Relaxed crystal structures

LiSi2As3 (Cc), relaxed in r2SCAN+rVV10:
{"group": "Cc", "cell": {"a": 6.73, "b": 11.955, "c": 6.632, "beta": 107.94}, "sites": [["Li", "4a", 0, 0.0745, 0], ["Si", "4a", 0.0026, 0.2575, 0.5121], ["Si", "4a", 0.4752, 0.0862, 0.5092], ["As", "4a", 0.1138, 0.4246, 0.3864], ["As", "4a", 0.1186, 0.1009, 0.3812], ["As", "4a", 0.1234, 0.2537, 0.8932]]}

LiSn2As3 (Cc), relaxed in r2SCAN+rVV10:
{"group": "Cc", "cell": {"a": 7.254, "b": 12.748, "c": 7.249, "beta": 108.88}, "sites": [["Li", "4a", 0, 0.0778, 0], ["Sn", "4a", 0.0069, 0.251, 0.5081], ["Sn", "4a", 0.03, 0.4165, 0.0096], ["As", "4a", 0.3695, 0.079, 0.1255], ["As", "4a", 0.3929, 0.2556, 0.6225], ["As", "4a", 0.4024, 0.417, 0.1415]]}

CuGe2As3 (Cc), relaxed in PBEsol:
{"group": "Cc", "cell": {"a": 6.827, "b": 11.864, "c": 6.849, "beta": 109.28}, "sites": [["Cu", "4a", 0, 0.0841, 0], ["Ge", "4a", 0.0011, 0.2482, 0.5101], ["Ge", "4a", 0.0213, 0.4183, 0.0114], ["As", "4a", 0.3639, 0.0821, 0.1282], ["As", "4a", 0.3863, 0.2545, 0.6252], ["As", "4a", 0.3968, 0.4241, 0.1412]]}
